Relaxed structures from a DFT study of Al(acac)(CH3)2 adsorbed on Ru(0001)

They can include metastable forms and reference structures, such as a clean host or a free molecule. Learned potentials proposed many of the starting structures, and made any amorphous part.

A slab (AlC7H13O2Ru100), relaxed in rev-vdW-DF2 with the first 50 atoms held:
123
Lattice="13.5531 0 0 -6.7765 11.7373 0 0 0 25" pbc="T T F"
Ru 0 1.565 6
Ru 2.711 1.565 6
Ru 5.421 1.565 6
Ru 8.132 1.565 6
Ru 10.842 1.565 6
Ru -1.355 3.912 6
Ru 1.355 3.912 6
Ru 4.066 3.912 6
Ru 6.777 3.912 6
Ru 9.487 3.912 6
Ru -2.711 6.26 6
Ru 0 6.26 6
Ru 2.711 6.26 6
Ru 5.421 6.26 6
Ru 8.132 6.26 6
Ru -4.066 8.607 6
Ru -1.355 8.607 6
Ru 1.355 8.607 6
Ru 4.066 8.607 6
Ru 6.776 8.607 6
Ru -5.421 10.955 6
Ru -2.711 10.955 6
Ru 0 10.955 6
Ru 2.711 10.955 6
Ru 5.421 10.955 6
Ru 1.355 0.782 8.138
Ru 4.066 0.782 8.138
Ru 6.777 0.782 8.138
Ru 9.487 0.782 8.138
Ru 12.198 0.782 8.138
Ru 0 3.13 8.138
Ru 2.711 3.13 8.138
Ru 5.421 3.13 8.138
Ru 8.132 3.13 8.138
Ru 10.843 3.13 8.138
Ru -1.355 5.477 8.138
Ru 1.355 5.477 8.138
Ru 4.066 5.477 8.138
Ru 6.777 5.477 8.138
Ru 9.487 5.477 8.138
Ru -2.711 7.825 8.138
Ru 0 7.825 8.138
Ru 2.711 7.825 8.138
Ru 5.421 7.825 8.138
Ru 8.132 7.825 8.138
Ru -4.066 10.172 8.138
Ru -1.355 10.172 8.138
Ru 1.355 10.172 8.138
Ru 4.066 10.172 8.138
Ru 6.777 10.172 8.138
Ru 0.011 1.567 10.281
Ru 2.715 1.563 10.278
Ru 5.423 1.567 10.283
Ru 8.121 1.569 10.301
Ru 10.86 1.578 10.25
Ru -1.353 3.915 10.276
Ru 1.356 3.914 10.27
Ru 4.067 3.91 10.28
Ru 6.777 3.913 10.288
Ru 9.481 3.912 10.277
Ru -2.717 6.259 10.278
Ru -0.001 6.259 10.274
Ru 2.712 6.255 10.281
Ru 5.424 6.26 10.281
Ru 8.13 6.259 10.268
Ru -4.071 8.608 10.271
Ru -1.358 8.606 10.268
Ru 1.358 8.6 10.265
Ru 4.066 8.612 10.255
Ru 6.772 8.611 10.272
Ru 2.716 10.938 10.264
Ru 5.408 10.943 10.28
Ru -5.425 10.955 10.279
Ru -2.717 10.953 10.281
Ru -0.009 10.955 10.269
Ru 1.37 0.779 12.343
Ru 4.049 0.788 12.338
Ru 9.563 0.811 12.288
Ru 12.244 0.813 12.324
Ru 0.004 3.133 12.339
Ru 2.715 3.129 12.341
Ru 5.39 3.141 12.339
Ru 10.888 3.161 12.321
Ru -1.352 5.482 12.339
Ru 1.359 5.483 12.34
Ru 4.072 5.472 12.34
Ru 6.747 5.519 12.335
Ru 9.511 5.504 12.329
Ru -2.725 7.817 12.335
Ru -0.013 7.786 12.323
Ru 2.711 7.789 12.329
Ru 5.417 7.834 12.339
Ru 8.128 7.826 12.343
Ru -4.088 10.168 12.341
Ru -1.407 10.151 12.331
Ru 6.779 10.166 12.341
Ru 6.768 0.755 12.376
Ru 8.133 3.133 12.418
Ru 1.318 10.113 12.407
Ru 4.042 10.226 12.44
H 8.03 4.148 14.113
O 9.905 0.6 14.353
C 3.372 10.923 14.429
O 7.21 0.275 14.451
C 2.109 10.16 14.511
C 0.753 10.642 14.47
H -1.329 10.047 14.705
C 8.179 3.328 14.89
H 2.217 9.152 14.928
H -0.142 8.774 15.135
Al 8.472 1.375 15.199
C -0.332 9.856 15.161
H 5.349 11.156 15.267
H 7.265 3.463 15.498
H 9.036 3.74 15.453
H 4.646 9.535 15.495
C 4.419 10.611 15.48
H -0.41 10.192 16.212
H 4.054 10.913 16.479
C 8.556 1.023 17.129
H 1.799 11.682 17.36
H 9.454 1.466 17.589
H 7.685 1.447 17.654

A slab (AlC7H13O2Ru100), relaxed in rev-vdW-DF2 with the first 50 atoms held:
123
Lattice="13.5531 0 0 -6.7765 11.7373 0 0 0 25" pbc="T T F"
Ru 0 1.565 6
Ru 2.711 1.565 6
Ru 5.421 1.565 6
Ru 8.132 1.565 6
Ru 10.842 1.565 6
Ru -1.355 3.912 6
Ru 1.355 3.912 6
Ru 4.066 3.912 6
Ru 6.777 3.912 6
Ru 9.487 3.912 6
Ru -2.711 6.26 6
Ru 0 6.26 6
Ru 2.711 6.26 6
Ru 5.421 6.26 6
Ru 8.132 6.26 6
Ru -4.066 8.607 6
Ru -1.355 8.607 6
Ru 1.355 8.607 6
Ru 4.066 8.607 6
Ru 6.776 8.607 6
Ru -5.421 10.955 6
Ru -2.711 10.955 6
Ru 0 10.955 6
Ru 2.711 10.955 6
Ru 5.421 10.955 6
Ru 1.355 0.782 8.138
Ru 4.066 0.782 8.138
Ru 6.777 0.782 8.138
Ru 9.487 0.782 8.138
Ru 12.198 0.782 8.138
Ru 0 3.13 8.138
Ru 2.711 3.13 8.138
Ru 5.421 3.13 8.138
Ru 8.132 3.13 8.138
Ru 10.843 3.13 8.138
Ru -1.355 5.477 8.138
Ru 1.355 5.477 8.138
Ru 4.066 5.477 8.138
Ru 6.777 5.477 8.138
Ru 9.487 5.477 8.138
Ru -2.711 7.825 8.138
Ru 0 7.825 8.138
Ru 2.711 7.825 8.138
Ru 5.421 7.825 8.138
Ru 8.132 7.825 8.138
Ru -4.066 10.172 8.138
Ru -1.355 10.172 8.138
Ru 1.355 10.172 8.138
Ru 4.066 10.172 8.138
Ru 6.777 10.172 8.138
Ru -0.009 1.556 10.272
Ru 2.703 1.565 10.279
Ru 5.423 1.566 10.274
Ru 8.131 1.567 10.27
Ru 10.842 1.559 10.271
Ru -1.36 3.916 10.27
Ru 1.356 3.919 10.269
Ru 4.064 3.913 10.284
Ru 6.776 3.914 10.268
Ru 9.489 3.913 10.271
Ru -2.709 6.255 10.272
Ru -0.001 6.257 10.276
Ru 2.708 6.256 10.292
Ru 5.418 6.25 10.283
Ru 8.134 6.254 10.272
Ru -4.072 8.605 10.266
Ru -1.352 8.603 10.27
Ru 1.349 8.606 10.275
Ru 4.064 8.61 10.273
Ru 6.781 8.618 10.277
Ru -2.714 10.949 10.275
Ru 5.423 10.947 10.289
Ru -5.429 10.951 10.27
Ru -0.012 10.958 10.277
Ru 2.705 10.958 10.273
Ru 1.36 0.812 12.333
Ru 4.066 0.78 12.334
Ru 6.768 0.8 12.332
Ru 9.478 0.832 12.326
Ru 12.193 0.835 12.335
Ru 0.001 3.128 12.338
Ru 2.689 3.094 12.326
Ru 5.443 3.098 12.327
Ru 8.136 3.129 12.34
Ru 10.847 3.125 12.338
Ru 6.816 5.449 12.323
Ru -1.355 5.472 12.342
Ru 1.313 5.462 12.332
Ru 9.489 5.474 12.341
Ru -2.704 7.824 12.338
Ru -0.029 7.813 12.33
Ru 2.691 7.819 12.346
Ru 5.481 7.794 12.315
Ru 8.187 7.791 12.319
Ru -4.029 10.167 12.328
Ru -1.378 10.165 12.331
Ru 1.305 10.201 12.339
Ru 4.068 5.451 12.411
Ru 4.004 10.21 12.428
Ru 6.798 10.172 12.505
H 4.022 4.445 14.096
H -5.831 10.45 14.072
O 5.631 8.044 14.43
C 5.672 9.43 14.416
O 2.915 8.187 14.454
C 3.11 9.568 14.457
H 0.976 10.135 14.48
C 4.415 10.144 14.575
C 4.1 5.223 14.928
C 6.931 10.045 14.897
H 4.477 11.146 15.01
C 1.931 10.287 15.053
Al 4.221 7.172 15.244
H 2.107 11.365 15.153
H 7.556 9.31 15.421
H 4.985 4.847 15.473
H 3.198 4.968 15.516
H 6.766 10.952 15.493
H 1.712 9.844 16.043
C 4.291 7.614 17.156
H 4.306 8.702 17.338
H 5.192 7.197 17.635
H 3.425 7.21 17.704

A slab (AlC7H13O2Ru100), relaxed in rev-vdW-DF2 with the first 50 atoms held:
123
Lattice="13.5531 0 0 -6.7765 11.7373 0 0 0 25" pbc="T T F"
Ru 0 1.565 6
Ru 2.711 1.565 6
Ru 5.421 1.565 6
Ru 8.132 1.565 6
Ru 10.842 1.565 6
Ru -1.355 3.912 6
Ru 1.355 3.912 6
Ru 4.066 3.912 6
Ru 6.777 3.912 6
Ru 9.487 3.912 6
Ru -2.711 6.26 6
Ru 0 6.26 6
Ru 2.711 6.26 6
Ru 5.421 6.26 6
Ru 8.132 6.26 6
Ru -4.066 8.607 6
Ru -1.355 8.607 6
Ru 1.355 8.607 6
Ru 4.066 8.607 6
Ru 6.776 8.607 6
Ru -5.421 10.955 6
Ru -2.711 10.955 6
Ru 0 10.955 6
Ru 2.711 10.955 6
Ru 5.421 10.955 6
Ru 1.355 0.782 8.138
Ru 4.066 0.782 8.138
Ru 6.777 0.782 8.138
Ru 9.487 0.782 8.138
Ru 12.198 0.782 8.138
Ru 0 3.13 8.138
Ru 2.711 3.13 8.138
Ru 5.421 3.13 8.138
Ru 8.132 3.13 8.138
Ru 10.843 3.13 8.138
Ru -1.355 5.477 8.138
Ru 1.355 5.477 8.138
Ru 4.066 5.477 8.138
Ru 6.777 5.477 8.138
Ru 9.487 5.477 8.138
Ru -2.711 7.825 8.138
Ru 0 7.825 8.138
Ru 2.711 7.825 8.138
Ru 5.421 7.825 8.138
Ru 8.132 7.825 8.138
Ru -4.066 10.172 8.138
Ru -1.355 10.172 8.138
Ru 1.355 10.172 8.138
Ru 4.066 10.172 8.138
Ru 6.777 10.172 8.138
Ru -0.006 1.563 10.266
Ru 2.719 1.575 10.251
Ru 5.417 1.577 10.294
Ru 8.135 1.568 10.274
Ru 10.846 1.561 10.271
Ru -1.36 3.914 10.275
Ru 1.362 3.918 10.272
Ru 4.07 3.916 10.292
Ru 6.773 3.906 10.288
Ru 9.481 3.914 10.276
Ru -2.712 6.259 10.277
Ru -0.003 6.261 10.278
Ru 2.695 6.258 10.272
Ru 5.428 6.258 10.255
Ru 8.126 6.255 10.277
Ru -4.061 8.609 10.279
Ru -1.351 8.602 10.269
Ru 1.356 8.61 10.277
Ru 4.067 8.611 10.272
Ru 6.78 8.612 10.274
Ru -5.424 10.947 10.265
Ru -2.712 10.955 10.274
Ru 0.006 10.953 10.274
Ru 2.711 10.953 10.272
Ru 5.421 10.959 10.266
Ru 4.102 0.731 12.321
Ru 6.792 0.731 12.328
Ru 1.371 0.779 12.344
Ru 9.505 0.774 12.331
Ru 12.178 0.78 12.336
Ru 8.17 3.111 12.335
Ru 10.835 3.13 12.336
Ru -0.047 3.154 12.319
Ru -1.355 5.472 12.342
Ru 1.338 5.484 12.347
Ru 4.06 5.547 12.339
Ru 9.519 5.491 12.332
Ru -2.706 7.829 12.339
Ru 0.004 7.816 12.339
Ru 2.687 7.844 12.328
Ru 8.16 7.846 12.328
Ru 5.43 7.875 12.314
Ru -4.063 10.15 12.332
Ru -1.352 10.164 12.335
Ru 1.366 10.172 12.342
Ru 4.066 10.178 12.338
Ru 6.775 10.178 12.329
Ru 2.627 3.095 12.449
Ru 5.454 3.037 12.502
Ru 6.801 5.516 12.474
H 1.465 0.905 14.191
C 2.035 1.941 14.223
O 4.528 5.741 14.429
C 6.369 3.399 14.533
C 5.905 5.93 14.495
O 5.046 3.081 14.641
Al 3.547 4.189 14.615
C 6.787 4.805 14.567
H 2.899 1.633 14.842
H 5.715 8.075 14.801
H 1.331 2.508 14.853
H 6.966 1.372 15.013
H 8.323 2.538 14.974
H 7.765 4.986 15.023
C 7.262 2.407 15.241
C 6.241 7.201 15.234
H 7.32 7.406 15.22
H 1.576 4.625 16.218
H 7.157 2.568 16.331
C 2.626 4.318 16.343
H 5.896 7.108 16.281
H 2.633 3.369 16.9
H 3.12 5.08 16.965

A slab (AlC7H13O2Ru100), relaxed in rev-vdW-DF2 with the first 50 atoms held:
123
Lattice="13.5531 0 0 -6.7765 11.7373 0 0 0 25" pbc="T T F"
Ru 0 1.565 6
Ru 2.711 1.565 6
Ru 5.421 1.565 6
Ru 8.132 1.565 6
Ru 10.842 1.565 6
Ru -1.355 3.912 6
Ru 1.355 3.912 6
Ru 4.066 3.912 6
Ru 6.777 3.912 6
Ru 9.487 3.912 6
Ru -2.711 6.26 6
Ru 0 6.26 6
Ru 2.711 6.26 6
Ru 5.421 6.26 6
Ru 8.132 6.26 6
Ru -4.066 8.607 6
Ru -1.355 8.607 6
Ru 1.355 8.607 6
Ru 4.066 8.607 6
Ru 6.776 8.607 6
Ru -5.421 10.955 6
Ru -2.711 10.955 6
Ru 0 10.955 6
Ru 2.711 10.955 6
Ru 5.421 10.955 6
Ru 1.355 0.782 8.138
Ru 4.066 0.782 8.138
Ru 6.777 0.782 8.138
Ru 9.487 0.782 8.138
Ru 12.198 0.782 8.138
Ru 0 3.13 8.138
Ru 2.711 3.13 8.138
Ru 5.421 3.13 8.138
Ru 8.132 3.13 8.138
Ru 10.843 3.13 8.138
Ru -1.355 5.477 8.138
Ru 1.355 5.477 8.138
Ru 4.066 5.477 8.138
Ru 6.777 5.477 8.138
Ru 9.487 5.477 8.138
Ru -2.711 7.825 8.138
Ru 0 7.825 8.138
Ru 2.711 7.825 8.138
Ru 5.421 7.825 8.138
Ru 8.132 7.825 8.138
Ru -4.066 10.172 8.138
Ru -1.355 10.172 8.138
Ru 1.355 10.172 8.138
Ru 4.066 10.172 8.138
Ru 6.777 10.172 8.138
Ru 10.864 1.585 10.247
Ru 6.781 3.911 10.238
Ru 0.011 1.566 10.283
Ru 2.715 1.56 10.275
Ru 5.43 1.568 10.305
Ru 8.123 1.582 10.299
Ru -1.353 3.916 10.275
Ru 1.353 3.909 10.276
Ru 4.063 3.908 10.278
Ru 9.477 3.906 10.272
Ru -2.712 6.259 10.275
Ru -0.003 6.259 10.275
Ru 2.711 6.253 10.283
Ru 5.421 6.264 10.273
Ru 8.134 6.26 10.279
Ru -4.071 8.607 10.273
Ru -1.359 8.607 10.27
Ru 1.355 8.602 10.266
Ru 4.069 8.61 10.254
Ru 6.771 8.611 10.267
Ru 2.714 10.933 10.254
Ru 5.411 10.945 10.276
Ru -5.425 10.956 10.28
Ru -2.716 10.955 10.284
Ru -0.006 10.952 10.27
Ru 1.374 0.779 12.346
Ru 4.047 0.781 12.338
Ru 9.586 0.801 12.283
Ru 12.241 0.813 12.323
Ru 0.002 3.135 12.34
Ru 2.7 3.127 12.339
Ru 10.848 3.161 12.334
Ru -1.358 5.477 12.34
Ru 1.361 5.48 12.341
Ru 4.028 5.497 12.326
Ru 9.521 5.49 12.339
Ru -2.725 7.816 12.337
Ru -0.014 7.787 12.322
Ru 2.714 7.79 12.325
Ru 5.414 7.842 12.335
Ru 8.129 7.838 12.336
Ru -4.081 10.166 12.339
Ru -1.406 10.153 12.334
Ru 6.781 10.165 12.341
Ru 6.775 0.737 12.389
Ru 5.409 3.128 12.368
Ru 6.781 5.505 12.356
Ru 1.32 10.117 12.41
Ru 4.048 10.201 12.422
Ru 8.132 3.16 12.494
C 6.775 4.003 14.014
H 6.566 5.157 14.183
O 10.021 0.521 14.347
H 5.746 3.521 14.263
C 3.408 10.844 14.425
O 7.285 0.305 14.509
C 2.116 10.137 14.516
C 0.789 10.677 14.519
Al 8.577 1.622 14.62
H -1.31 10.135 14.716
H 2.188 9.118 14.912
H 7.32 3.821 14.953
H -0.162 8.824 15.145
C -0.325 9.91 15.182
H 5.39 10.991 15.279
H 4.609 9.405 15.509
C 4.434 10.49 15.484
H -0.41 10.233 16.236
C 8.648 2.414 16.416
H 9.239 3.342 16.439
H 4.073 10.816 16.479
H 7.653 2.629 16.836
H 9.14 1.694 17.09
